Relaxed structures from a DFT study of one CH4 molecule in amorphous SiO2

They can include metastable forms, forms that only their symmetry keeps from distorting, and reference structures, such as a clean host or a free molecule. Many lattices were held, and may come from another functional. Learned potentials proposed many of the starting structures, and made any amorphous part.

A cell of the film with one added CH4 (1 C, 4 H, 72 O and 36 Si atoms), relaxed in r2SCAN+rVV10:
113
Lattice="11.4081 0.2231 0.1478 0.2229 12.0445 -0.0939 0.1478 -0.094 12.0392" pbc="T T T"
O 3.104 10.209 0.085
Si 1.756 9.313 0.187
O 10.658 7.319 0.34
Si 6.114 0.24 0.385
O 7.455 11.145 0.391
O 2.202 7.826 0.586
O 2.976 0.724 0.727
Si 7.95 9.639 0.695
O 9.567 9.759 0.659
O 8.218 3.841 0.782
Si 1.981 6.34 1.17
O 0.736 9.824 1.33
O 10.707 1.432 1.461
O 5.382 0.44 1.808
Si 10.565 6.99 1.923
Si 10.6 9.871 1.921
Si 3.809 0.734 2.114
Si 8.238 4.76 2.115
O 9.356 5.942 2.15
O 0.624 6.142 2.064
O 6.744 5.388 2.243
O 3.14 5.904 2.186
O 7.605 9.153 2.202
O 10.421 8.426 2.69
O 10.291 11.206 2.784
Si 10.145 0.791 2.86
O 3.802 2.097 2.992
O 3.609 11.533 2.978
O 8.59 1.267 3.065
O 5.74 7.638 3.208
O 8.551 3.822 3.392
Si 6.061 6.079 3.535
Si 6.695 8.915 3.518
O 5.877 10.267 3.726
Si 3.175 5.83 3.792
Si 7.891 2.452 3.94
O 6.278 2.618 3.872
O 11.14 1.328 4.031
O 4.709 5.407 4.085
Si 4.665 11.199 4.182
Si 4.802 2.104 4.306
O 2.77 7.296 4.38
O 2.263 4.69 4.495
O 7.123 5.961 4.747
O 4.999 0.576 4.823
O 7.491 8.537 4.9
O 0.321 7.22 5.312
O 3.858 10.436 5.321
Si 0.415 1.152 5.366
O 4.02 2.936 5.446
O 8.269 2.167 5.473
O 1.548 11.88 5.491
O 1.367 2.463 5.565
Si 1.834 7.719 5.633
Si 2.539 3.585 5.663
Si 7.632 7.131 5.733
O 1.691 9.293 5.93
O 9.183 6.82 6
Si 2.467 10.688 6.08
O 10.009 3.889 6.5
O 10.569 1.368 6.573
Si 9.324 2.417 6.645
Si 10.617 7.208 6.592
O 2.429 7.025 6.96
O 2.58 4.373 7.094
O 6.755 7.057 7.1
O 11.182 5.985 7.517
O 10.421 8.567 7.466
O 2.935 11.072 7.58
H 5.499 2.264 7.74
Si 2.94 5.783 7.847
Si 10.527 4.569 7.884
H 4.749 0.673 7.97
O 8.468 2.46 8.038
O 6.742 4.597 8.147
O 4.532 5.954 8.057
Si 6.117 6.098 8.258
O 1.769 1.384 8.515
C 5.241 1.504 8.479
O 11.457 3.503 8.647
Si 7.963 3.796 8.846
O 9.226 4.829 8.819
Si 2.223 11.871 8.768
H 6.144 1.135 8.968
Si 9.935 8.648 8.997
O 0.777 11.2 8.958
H 4.572 1.941 9.223
O 8.38 8.266 9.173
O 2.218 5.908 9.295
Si 1.034 2.456 9.473
O 10.149 10.074 9.69
O 6.441 6.72 9.751
O 10.82 7.571 9.806
O 2.11 3.479 10.092
O 3.043 11.809 10.139
O 7.548 3.423 10.346
Si 11.494 10.662 10.34
Si 7.726 7.452 10.421
Si 1.651 4.974 10.481
O 0.377 1.774 10.79
O 11.416 5.272 10.759
O 1.107 9.335 10.809
O 8.809 6.352 10.982
Si 10.43 6.544 10.972
O 5.34 11.644 11.308
O 9.298 1.759 11.393
Si 3.74 11.544 11.54
O 11.119 11.699 11.502
O 7.47 8.497 11.649
Si 8 2.653 11.685
Si 10.727 1.224 11.883
O 2.24 5.284 11.932
O 6.827 1.604 12.043

A cell of the film with one added CH4 (1 C, 4 H, 72 O and 36 Si atoms), relaxed in r2SCAN+rVV10:
113
Lattice="11.4081 0.2231 0.1478 0.2229 12.0445 -0.0939 0.1478 -0.094 12.0392" pbc="T T T"
O 3.096 10.219 0.094
Si 1.749 9.323 0.202
Si 6.107 0.247 0.411
O 10.641 7.32 0.357
O 7.444 11.147 0.418
O 2.193 7.838 0.608
O 2.965 0.733 0.735
Si 7.939 9.641 0.712
O 9.556 9.762 0.675
O 8.22 3.855 0.79
Si 1.968 6.35 1.187
O 0.725 9.835 1.341
O 10.693 1.432 1.475
O 5.367 0.446 1.829
Si 10.552 6.996 1.941
Si 10.59 9.877 1.935
Si 3.791 0.739 2.127
Si 8.227 4.765 2.13
O 0.612 6.149 2.081
O 3.125 5.908 2.202
O 9.342 5.95 2.175
O 7.593 9.147 2.216
O 6.73 5.386 2.256
O 10.412 8.433 2.706
O 10.278 11.21 2.801
Si 10.128 0.795 2.874
O 3.78 2.099 3.009
O 3.59 11.533 2.984
O 8.57 1.267 3.073
O 5.723 7.635 3.218
O 8.533 3.821 3.403
Si 6.045 6.076 3.548
Si 6.679 8.911 3.528
O 5.861 10.265 3.734
Si 3.159 5.832 3.808
Si 7.872 2.451 3.95
O 6.257 2.616 3.886
O 11.117 1.336 4.048
O 4.693 5.405 4.099
Si 4.647 11.195 4.187
Si 4.781 2.103 4.322
O 2.756 7.298 4.398
O 2.249 4.691 4.51
O 4.977 0.572 4.834
O 7.107 5.956 4.76
O 7.475 8.53 4.909
O 0.308 7.216 5.327
O 3.834 10.427 5.318
Si 0.394 1.156 5.383
O 8.25 2.164 5.482
O 3.999 2.93 5.467
O 1.528 11.883 5.501
O 1.345 2.468 5.584
Si 1.818 7.723 5.649
Si 2.521 3.587 5.68
Si 7.618 7.127 5.745
O 1.67 9.297 5.95
O 9.17 6.818 6.011
Si 2.451 10.693 6.087
H 8.865 10.907 6.416
O 9.984 3.88 6.522
H 7.289 11.745 6.466
O 10.548 1.365 6.591
Si 10.602 7.202 6.606
Si 9.297 2.407 6.662
O 2.412 7.032 6.976
C 7.991 11.13 7.032
O 2.564 4.38 7.109
O 6.746 7.054 7.115
H 7.501 10.196 7.316
O 11.162 5.977 7.532
O 10.412 8.562 7.478
O 2.934 11.09 7.58
Si 10.507 4.561 7.902
Si 2.923 5.79 7.862
H 8.302 11.664 7.933
O 8.428 2.455 8.048
O 4.515 5.965 8.072
O 6.715 4.593 8.171
Si 6.1 6.1 8.274
O 1.774 1.394 8.531
O 11.44 3.497 8.665
O 9.207 4.82 8.839
Si 2.225 11.879 8.776
Si 7.939 3.794 8.862
Si 9.923 8.654 9.008
O 0.78 11.207 8.972
O 8.369 8.272 9.187
O 2.202 5.917 9.31
Si 1.028 2.461 9.489
O 10.146 10.081 9.695
O 6.428 6.727 9.764
O 10.805 7.578 9.822
O 2.096 3.49 10.108
O 3.058 11.816 10.139
Si 11.491 10.667 10.349
O 7.525 3.414 10.362
Si 7.713 7.458 10.434
Si 1.634 4.983 10.496
O 0.378 1.771 10.807
O 11.399 5.278 10.772
O 1.102 9.34 10.822
O 8.794 6.356 10.995
Si 10.414 6.55 10.987
O 5.338 11.659 11.325
O 9.296 1.77 11.4
Si 3.737 11.554 11.549
O 11.108 11.702 11.511
Si 7.995 2.658 11.702
O 7.459 8.504 11.661
Si 10.72 1.226 11.895
O 2.224 5.298 11.946
O 6.831 1.609 12.081

A cell of the film with one added CH4 (1 C, 4 H, 72 O and 36 Si atoms), relaxed in r2SCAN+rVV10:
113
Lattice="11.4081 0.2231 0.1478 0.2229 12.0445 -0.0939 0.1478 -0.094 12.0392" pbc="T T T"
O 3.064 10.197 0.096
Si 1.712 9.308 0.205
Si 6.083 0.224 0.417
O 10.608 7.298 0.363
O 7.412 11.118 0.431
O 2.151 7.821 0.611
O 2.94 0.708 0.741
Si 7.906 9.612 0.724
O 9.522 9.735 0.679
O 8.169 3.845 0.798
Si 1.932 6.331 1.189
O 0.691 9.825 1.345
O 10.663 1.416 1.479
O 5.343 0.439 1.833
Si 10.518 6.977 1.947
Si 10.557 9.86 1.939
Si 3.766 0.717 2.132
Si 8.186 4.755 2.137
O 0.577 6.128 2.085
O 3.091 5.891 2.202
O 9.306 5.935 2.18
O 7.564 9.121 2.231
O 6.691 5.383 2.266
O 10.386 8.416 2.711
O 10.238 11.194 2.8
Si 10.094 0.779 2.876
O 3.745 2.077 3.016
O 3.574 11.508 2.988
O 8.538 1.256 3.074
O 5.686 7.627 3.243
O 8.493 3.809 3.41
Si 6.654 8.896 3.548
Si 6.006 6.065 3.561
Si 3.119 5.813 3.808
O 5.848 10.257 3.756
O 6.221 2.601 3.893
Si 7.836 2.436 3.954
O 11.084 1.316 4.052
O 4.653 5.391 4.105
Si 4.623 11.178 4.2
Si 4.745 2.087 4.329
O 2.711 7.279 4.396
O 2.209 4.671 4.508
O 4.942 0.558 4.848
O 7.066 5.937 4.773
O 7.452 8.511 4.926
O 0.269 7.192 5.338
O 3.804 10.407 5.324
Si 0.359 1.136 5.386
O 8.218 2.144 5.485
O 3.962 2.916 5.471
O 1.499 11.867 5.503
O 1.307 2.45 5.59
Si 2.482 3.571 5.682
Si 1.779 7.704 5.651
Si 7.585 7.104 5.759
O 1.632 9.28 5.944
O 9.135 6.781 6.023
Si 2.418 10.672 6.089
O 9.955 3.855 6.53
O 10.513 1.34 6.594
Si 10.566 7.174 6.618
Si 9.263 2.385 6.668
H 8.516 10.936 6.852
H 7.1 12.023 6.856
O 2.381 7.019 6.977
O 2.524 4.367 7.109
O 6.71 7.036 7.127
H 6.897 10.29 7.224
C 7.558 11.153 7.332
O 11.13 5.953 7.545
O 10.368 8.538 7.483
O 2.895 11.061 7.586
Si 10.474 4.535 7.913
Si 2.887 5.775 7.864
O 8.392 2.432 8.052
O 4.479 5.943 8.078
O 6.679 4.571 8.172
Si 6.064 6.078 8.282
H 7.719 11.359 8.392
O 1.756 1.376 8.534
O 11.404 3.468 8.675
O 9.171 4.794 8.846
Si 2.196 11.86 8.782
Si 7.902 3.77 8.865
Si 9.883 8.636 9.014
O 0.746 11.202 8.984
O 8.329 8.258 9.201
O 2.164 5.906 9.311
Si 1.005 2.438 9.494
O 10.111 10.067 9.691
O 6.392 6.7 9.774
O 10.768 7.563 9.829
O 2.067 3.478 10.105
O 3.036 11.792 10.14
O 7.481 3.397 10.365
Si 7.676 7.436 10.443
Si 11.45 10.657 10.354
Si 1.6 4.968 10.496
O 0.371 1.741 10.816
O 11.365 5.26 10.772
O 1.062 9.33 10.827
O 8.76 6.335 11
Si 10.379 6.532 10.991
O 5.312 11.634 11.333
O 9.286 1.792 11.397
O 11.052 11.688 11.514
Si 3.711 11.53 11.553
Si 7.965 2.648 11.704
O 7.421 8.475 11.677
Si 10.694 1.215 11.899
O 2.188 5.281 11.947
O 6.82 1.577 12.078

A cell of the film with one added CH4 (1 C, 4 H, 72 O and 36 Si atoms), relaxed in r2SCAN+rVV10:
113
Lattice="11.4081 0.2231 0.1478 0.2229 12.0445 -0.0939 0.1478 -0.094 12.0392" pbc="T T T"
O 3.105 10.217 0.083
Si 1.758 9.323 0.19
O 10.66 7.316 0.347
Si 6.13 0.24 0.406
O 7.463 11.139 0.428
O 2.2 7.837 0.597
O 2.989 0.734 0.72
Si 7.954 9.63 0.711
O 9.57 9.75 0.662
O 8.221 3.854 0.783
Si 1.981 6.348 1.175
O 0.737 9.838 1.331
O 10.709 1.433 1.461
O 5.391 0.467 1.821
Si 10.567 6.993 1.932
Si 10.602 9.875 1.923
Si 3.812 0.744 2.113
Si 8.236 4.767 2.12
O 0.626 6.144 2.072
O 6.742 5.395 2.247
O 3.14 5.906 2.189
O 9.355 5.948 2.162
O 7.616 9.135 2.217
O 10.43 8.431 2.696
O 10.285 11.211 2.783
Si 10.141 0.795 2.859
O 3.791 2.101 3.001
O 3.615 11.532 2.964
O 8.586 1.272 3.061
O 5.734 7.641 3.22
O 8.542 3.825 3.396
Si 6.056 6.081 3.541
Si 6.697 8.912 3.528
O 5.885 10.272 3.724
Si 3.171 5.831 3.795
Si 7.885 2.453 3.941
O 6.271 2.617 3.881
O 11.133 1.334 4.032
O 4.704 5.407 4.089
Si 4.664 11.196 4.174
Si 4.793 2.105 4.314
O 2.764 7.298 4.382
O 2.261 4.69 4.498
O 4.987 0.573 4.825
O 7.118 5.959 4.753
O 7.487 8.535 4.914
O 0.32 7.212 5.322
O 3.848 10.422 5.299
Si 0.411 1.154 5.366
O 8.268 2.162 5.473
O 4.014 2.932 5.459
O 1.546 11.882 5.483
O 1.36 2.466 5.571
Si 1.831 7.721 5.637
Si 2.534 3.587 5.669
Si 7.632 7.126 5.741
O 1.683 9.296 5.936
O 9.184 6.809 6
Si 2.466 10.69 6.071
O 10.008 3.882 6.51
O 10.566 1.362 6.575
Si 9.32 2.411 6.649
Si 10.614 7.198 6.6
O 2.433 7.032 6.961
O 2.574 4.38 7.098
O 6.762 7.05 7.111
H 6.256 0.522 7.3
O 11.177 5.978 7.529
O 10.413 8.559 7.467
O 2.948 11.084 7.565
Si 2.938 5.79 7.85
Si 10.525 4.559 7.896
O 8.457 2.456 8.038
O 4.53 5.958 8.063
O 6.73 4.587 8.157
C 6.04 0.255 8.336
Si 6.116 6.093 8.267
H 5.631 11.41 8.267
O 1.805 1.396 8.52
O 11.455 3.491 8.658
H 5.52 1.083 8.824
Si 7.955 3.79 8.85
O 9.221 4.819 8.827
Si 2.252 11.879 8.764
H 7.198 12.1 8.769
Si 9.934 8.655 9
O 0.804 11.216 8.969
O 8.379 8.281 9.187
O 2.215 5.923 9.296
Si 1.053 2.459 9.477
O 10.163 10.089 9.67
O 6.444 6.719 9.757
O 10.819 7.583 9.815
O 2.116 3.495 10.092
O 3.094 11.811 10.122
O 7.535 3.415 10.349
Si 11.503 10.673 10.336
Si 7.725 7.456 10.428
Si 1.65 4.986 10.482
O 0.414 1.763 10.797
O 11.414 5.279 10.756
O 1.109 9.342 10.812
O 8.81 6.356 10.985
Si 10.429 6.551 10.976
O 5.36 11.636 11.332
O 9.329 1.797 11.379
Si 3.758 11.548 11.54
O 11.108 11.704 11.497
Si 8.013 2.66 11.687
O 7.467 8.496 11.661
Si 10.741 1.231 11.88
O 2.237 5.298 11.933
O 6.862 1.593 12.057

A cell of the film with one added CH4 (1 C, 4 H, 72 O and 36 Si atoms), relaxed in r2SCAN+rVV10:
113
Lattice="11.4081 0.2231 0.1478 0.2229 12.0445 -0.0939 0.1478 -0.094 12.0392" pbc="T T T"
O 2.133 5.34 0.014
O 6.655 1.652 0.115
O 3.078 10.204 0.199
Si 1.761 9.265 0.298
O 10.691 7.3 0.437
Si 6.095 0.188 0.487
O 7.421 11.076 0.474
O 2.242 7.792 0.707
Si 7.942 9.58 0.784
O 9.558 9.727 0.754
O 2.966 0.714 0.85
O 8.249 3.762 0.875
Si 2.008 6.305 1.289
O 0.725 9.759 1.433
O 10.725 1.359 1.56
O 5.373 0.381 1.915
Si 10.579 6.945 2.015
Si 10.588 9.816 2.02
Si 3.807 0.706 2.231
Si 8.265 4.695 2.198
O 9.381 5.88 2.215
O 0.641 6.109 2.167
O 6.767 5.318 2.324
O 3.156 5.868 2.316
O 7.611 9.092 2.294
O 10.403 8.372 2.79
O 10.29 11.147 2.892
Si 10.158 0.731 2.961
O 3.828 2.07 3.106
O 3.597 11.51 3.097
O 8.605 1.217 3.16
O 5.751 7.568 3.281
O 8.582 3.772 3.485
Si 6.086 6.013 3.615
Si 6.688 8.855 3.601
O 5.864 10.207 3.781
Si 3.207 5.788 3.92
Si 7.919 2.405 4.039
O 6.306 2.578 3.981
O 11.157 1.269 4.127
O 4.741 5.345 4.188
Si 4.679 11.155 4.272
Si 4.833 2.059 4.416
O 2.819 7.257 4.517
O 2.296 4.649 4.627
O 7.16 5.908 4.817
O 5.035 0.523 4.912
O 7.461 8.49 5.001
O 0.363 7.221 5.422
O 3.893 10.385 5.42
Si 0.444 1.089 5.456
O 8.304 2.113 5.569
O 1.402 2.396 5.649
O 4.052 2.878 5.567
O 1.563 11.806 5.573
Si 2.567 3.523 5.776
Si 7.648 7.077 5.815
Si 1.883 7.678 5.773
O 9.213 6.808 6.05
O 1.77 9.243 6.132
Si 2.518 10.661 6.199
O 10.029 3.841 6.593
O 10.606 1.317 6.671
Si 9.36 2.361 6.74
Si 10.633 7.193 6.675
O 2.457 6.934 7.078
O 2.591 4.288 7.219
O 6.794 6.953 7.194
O 11.179 5.961 7.596
O 10.418 8.539 7.561
O 3.012 11.145 7.661
Si 10.532 4.545 7.97
Si 2.971 5.697 7.963
O 8.51 2.386 8.137
O 6.752 4.477 8.231
O 4.568 5.844 8.151
Si 6.153 5.988 8.348
H 4.623 8.558 8.315
O 1.717 1.353 8.616
O 11.473 3.508 8.752
Si 7.991 3.718 8.94
O 9.224 4.787 8.901
Si 2.235 11.853 8.864
O 0.838 11.075 9.019
Si 9.943 8.602 9.096
O 8.392 8.211 9.28
C 4.276 8.87 9.303
H 3.191 8.975 9.275
O 2.263 5.844 9.415
H 4.75 9.821 9.547
Si 1.018 2.436 9.585
O 6.504 6.589 9.843
O 10.168 10.024 9.797
O 10.84 7.52 9.89
H 4.543 8.121 10.049
O 2.119 3.42 10.223
O 3.011 11.844 10.263
O 7.589 3.338 10.441
Si 11.535 10.589 10.423
Si 7.753 7.373 10.52
Si 1.686 4.923 10.607
O 0.325 1.772 10.889
O 11.453 5.237 10.883
O 1.12 9.249 10.913
O 8.851 6.297 11.093
Si 10.467 6.509 11.075
O 5.311 11.624 11.406
O 9.267 1.613 11.524
O 11.204 11.648 11.577
O 7.474 8.421 11.744
Si 3.712 11.538 11.655
Si 8.006 2.567 11.79
Si 10.731 1.155 11.983

A cell of the film with one added CH4 (1 C, 4 H, 72 O and 36 Si atoms), relaxed in r2SCAN+rVV10:
113
Lattice="11.4081 0.2231 0.1478 0.2229 12.0445 -0.0939 0.1478 -0.094 12.0392" pbc="T T T"
C 4.924 7.123 0.09
O 3.082 10.213 0.075
H 5.953 6.785 0.201
Si 1.71 9.355 0.2
O 10.61 7.35 0.317
Si 6.106 0.292 0.372
O 7.475 11.228 0.392
O 2.073 7.858 0.641
Si 7.954 9.704 0.62
O 9.568 9.818 0.638
O 2.966 0.739 0.702
O 8.173 3.91 0.723
H 4.584 7.496 1.051
Si 1.883 6.356 1.196
O 0.71 9.923 1.334
O 10.668 1.458 1.435
O 5.376 0.515 1.792
Si 10.49 7.034 1.901
Si 10.576 9.928 1.915
Si 3.794 0.766 2.092
Si 8.177 4.8 2.073
O 9.254 6.018 2.121
O 0.52 6.139 2.071
O 7.537 9.138 2.085
O 6.668 5.387 2.215
O 3.034 5.897 2.21
O 10.386 8.475 2.665
Si 10.108 0.831 2.841
O 10.243 11.247 2.791
O 3.614 11.543 2.935
O 8.551 1.303 3.033
O 3.76 2.118 2.989
O 5.708 7.658 3.213
O 8.514 3.852 3.336
Si 6.688 8.931 3.448
Si 6.026 6.093 3.517
O 5.885 10.291 3.688
Si 3.14 5.846 3.809
Si 7.855 2.491 3.906
O 6.24 2.654 3.858
O 11.109 1.372 4.008
O 4.678 5.421 4.074
Si 4.664 11.213 4.145
Si 4.77 2.125 4.297
O 2.784 7.327 4.39
O 2.233 4.718 4.532
O 7.132 5.975 4.688
O 4.983 0.592 4.797
O 7.536 8.556 4.8
Si 0.388 1.173 5.343
O 0.331 7.228 5.269
O 3.841 10.448 5.272
O 8.251 2.207 5.433
O 3.991 2.943 5.45
O 1.525 11.899 5.449
O 1.34 2.48 5.572
Si 1.829 7.748 5.628
Si 2.514 3.6 5.682
Si 7.644 7.162 5.657
O 1.685 9.321 5.929
O 9.186 6.851 5.968
Si 2.46 10.721 6.046
O 10.538 1.378 6.547
O 10.001 3.903 6.477
Si 9.3 2.438 6.613
Si 10.628 7.223 6.551
O 2.393 7.046 6.962
O 6.726 7.1 6.994
O 2.563 4.387 7.114
O 10.487 8.598 7.408
O 11.173 6 7.488
O 2.946 11.134 7.534
Si 2.927 5.81 7.844
Si 10.518 4.583 7.861
O 8.427 2.483 7.996
O 4.523 5.994 8.008
O 6.732 4.635 8.067
Si 6.113 6.141 8.163
O 1.793 1.421 8.524
O 11.445 3.516 8.627
Si 2.242 11.901 8.748
Si 7.935 3.831 8.792
O 9.212 4.845 8.787
Si 9.969 8.693 8.926
O 0.799 11.228 8.943
O 8.415 8.294 9.03
O 2.233 5.948 9.306
Si 1.028 2.488 9.465
O 6.471 6.791 9.625
O 10.151 10.119 9.626
O 10.832 7.63 9.778
O 2.085 3.525 10.09
O 3.077 11.809 10.109
O 7.498 3.462 10.289
Si 7.743 7.532 10.3
Si 11.48 10.706 10.313
Si 1.618 5.017 10.472
O 11.382 5.32 10.709
O 0.366 1.806 10.779
O 1.071 9.379 10.817
O 8.788 6.422 10.906
Si 10.408 6.6 10.931
O 5.34 11.641 11.317
O 9.278 1.833 11.356
H 4.996 7.823 11.388
O 7.538 8.644 11.478
Si 3.737 11.546 11.529
O 11.066 11.748 11.454
Si 7.964 2.709 11.633
H 4.47 6.179 11.811
Si 10.692 1.268 11.855
O 2.156 5.319 11.944
O 6.797 1.656 11.998

A cell of the film with one added CH4 (1 C, 4 H, 72 O and 36 Si atoms), relaxed in r2SCAN+rVV10:
113
Lattice="11.881 -0.0598 -0.2969 -0.0683 11.3876 -0.4657 -0.3172 -0.477 11.2424" pbc="T T T"
H 5.699 9.404 -0.411
O 8.477 9.523 -0.249
Si 2.663 0.472 -0.073
O 4.069 1.258 -0.149
O 5.251 3.547 -0.127
Si 10.969 4.695 -0.082
Si 7.276 6.001 -0.092
H 4.106 8.715 -0.026
Si 0.972 2.721 0.204
C 5.014 9.15 0.396
O 2.086 3.885 0.592
O 8.236 7.107 0.562
O 8.538 0.664 0.891
O 9.843 4.151 0.955
Si 8.796 8.547 0.992
H 4.755 10.036 0.981
O 11.533 10.779 1.008
H 5.479 8.412 1.05
O 6.773 5.114 1.156
O 0.166 5.521 1.161
Si 5.898 3.766 1.333
O 10.385 8.419 1.299
O 2.24 0.17 1.46
O 0.42 2.063 1.59
Si 1.683 5.134 1.578
O 2.559 6.499 1.603
O 1.137 8.705 1.668
O 6.686 2.414 1.766
Si 11.613 9.338 1.768
Si 0.813 0.602 2.137
Si 7.843 1.345 2.169
O 8.153 9.129 2.348
Si 9.733 3.69 2.522
O 4.845 4.153 2.501
Si 2.15 7.791 2.529
O 9.061 2.232 2.78
O 3.435 8.624 3.027
O 7.223 0.163 3.126
O 1.677 4.619 3.094
O 8.769 4.82 3.156
O 11.132 3.645 3.331
Si 7.232 10.034 3.309
O 11.641 9.672 3.381
O 5.867 9.17 3.491
O 0.886 0.694 3.735
O 4.769 6.551 3.72
Si 4.999 4.951 3.912
O 1.342 7.383 3.87
Si 4.688 8.17 3.955
Si 0.633 4.219 4.256
Si 0.373 11.034 4.427
O 6.496 4.875 4.502
Si 8.091 4.853 4.608
O 7.853 10.16 4.792
O 4.007 4.157 4.914
O 1.486 3.137 5.085
O 0.345 5.475 5.246
O 1.74 10.86 5.304
O 8.461 3.514 5.407
O 8.745 6.099 5.405
Si 1.133 6.879 5.382
O 11.215 0.205 5.605
O 4.487 8.357 5.562
Si 2.958 3.272 5.766
O 3.401 1.717 6.039
O 2.578 6.638 6.088
Si 7.907 10.974 6.176
O 8.427 1.092 6.314
O 0.273 7.923 6.271
Si 8.928 2.58 6.607
O 10.555 2.566 6.626
Si 2.39 0.651 6.746
Si 3.718 7.572 6.761
Si 11.434 1.237 6.86
Si 9.264 6.162 6.931
O 2.791 4.057 7.155
O 9.817 7.642 7.221
O 8.97 10.275 7.172
O 1.139 1.541 7.302
O 10.516 5.162 7.301
O 6.52 -0.337 7.357
Si 11.399 7.988 7.406
O 4.776 6.777 7.7
O 2.897 8.624 7.677
O 8.011 5.768 7.865
O 3.081 -0.089 7.981
O 8.227 3.11 7.979
O 11.411 9.495 7.967
O 10.894 0.625 8.245
Si 10.215 10.582 8.162
O 5.842 4.434 8.333
Si 3.264 9.988 8.423
Si 7.465 4.407 8.559
Si 11.503 5.371 8.593
Si 2.51 4.1 8.727
O 4.845 10.047 8.727
O 0.147 6.975 8.761
Si 5.999 -0.18 8.88
Si 4.952 5.695 8.907
O 0.933 4.462 8.975
O 5.382 1.309 9.141
O 3.058 2.692 9.333
O 3.455 5.264 9.357
O 9.725 10.659 9.693
O 2.372 10.071 9.774
O 7.218 -0.457 9.872
O 10.494 5.205 9.88
Si 4.279 1.98 10.129
O 7.751 4.51 10.15
O 5.775 6.202 10.228
Si 8.301 10.553 10.446
O 11.274 2.882 10.46
O 1.231 1.027 10.569

A cell of the film with one added CH4 (1 C, 4 H, 72 O and 36 Si atoms), relaxed in r2SCAN+rVV10:
113
Lattice="11.881 -0.0598 -0.2969 -0.0683 11.3876 -0.4657 -0.3172 -0.477 11.2424" pbc="T T T"
O 8.481 9.527 -0.175
O 5.238 3.502 -0.08
Si 10.962 4.718 -0.077
Si 7.274 6.015 -0.091
Si 0.925 2.715 0.173
O 2.06 3.85 0.587
O 8.245 7.097 0.584
O 8.588 0.702 0.846
O 9.839 4.163 0.957
Si 8.827 8.52 1.032
O 11.466 10.753 1.021
O 6.755 5.121 1.141
O 0.167 5.504 1.187
O 10.416 8.361 1.315
O 2.141 0.147 1.412
Si 5.925 3.751 1.355
O 0.34 2.05 1.545
Si 1.688 5.109 1.572
O 2.561 6.477 1.568
O 1.147 8.704 1.638
O 6.763 2.427 1.781
Si 11.622 9.314 1.774
Si 0.735 0.596 2.112
Si 7.914 1.339 2.156
H 4.718 0.701 2.419
O 8.232 9.084 2.417
Si 9.753 3.684 2.521
O 4.888 4.122 2.542
Si 2.163 7.779 2.482
O 9.14 2.201 2.779
O 3.456 8.619 2.951
O 7.321 0.13 3.091
O 1.714 4.599 3.091
O 8.738 4.77 3.152
H 3.548 1.737 3.262
O 11.152 3.678 3.329
Si 7.257 10.012 3.297
C 4.287 0.943 3.389
O 5.876 9.154 3.375
O 11.686 9.659 3.385
O 0.833 0.714 3.709
O 4.754 6.544 3.686
H 3.797 0.059 3.799
O 1.371 7.378 3.836
Si 5.006 4.955 3.932
Si 4.703 8.167 3.891
H 5.068 1.284 4.07
Si 0.661 4.222 4.256
Si 0.379 11.048 4.418
O 6.496 4.937 4.545
Si 8.087 4.822 4.615
O 7.776 10.136 4.815
O 4.017 4.174 4.947
O 1.503 3.137 5.096
O 0.385 5.484 5.24
O 1.757 10.92 5.287
O 8.39 3.453 5.391
O 8.818 6.031 5.398
Si 1.174 6.888 5.353
O 4.523 8.375 5.504
O 11.209 0.187 5.603
Si 2.96 3.305 5.806
O 2.626 6.655 6.043
O 3.402 1.767 6.144
O 0.319 7.932 6.247
Si 7.854 10.939 6.202
O 8.375 1.059 6.35
Si 8.884 2.549 6.606
O 10.511 2.547 6.594
Si 3.757 7.599 6.716
Si 2.375 0.681 6.783
Si 11.398 1.228 6.855
Si 9.311 6.136 6.927
O 6.406 11.007 6.931
O 2.757 4.117 7.175
O 9.855 7.625 7.179
O 8.935 10.231 7.171
O 1.099 1.541 7.33
O 10.557 5.146 7.332
Si 11.43 7.994 7.372
O 2.917 8.643 7.622
O 4.799 6.812 7.683
O 8.045 5.771 7.855
O 11.418 9.509 7.912
O 3.067 -0.082 8.007
O 8.214 3.113 7.979
Si 10.193 10.556 8.138
O 10.826 0.622 8.23
O 5.852 4.472 8.334
Si 3.245 9.981 8.43
Si 7.474 4.424 8.555
Si 11.53 5.402 8.626
Si 2.527 4.137 8.756
O 0.173 7.002 8.75
O 4.813 10.032 8.805
Si 5.98 -0.214 8.93
Si 4.971 5.742 8.903
O 0.959 4.498 9.043
O 5.382 1.283 9.189
O 3.077 2.718 9.336
O 3.482 5.3 9.368
O 7.151 10.878 9.422
O 9.732 10.591 9.678
O 2.318 10.042 9.759
O 10.511 5.265 9.91
O 7.754 4.532 10.146
Si 4.261 1.964 10.152
O 5.79 6.253 10.23
O 11.244 2.911 10.432
O 1.178 1.027 10.524
Si 8.318 10.529 10.454
Si 2.273 -0.02 11.136
O 3.683 0.762 11.081
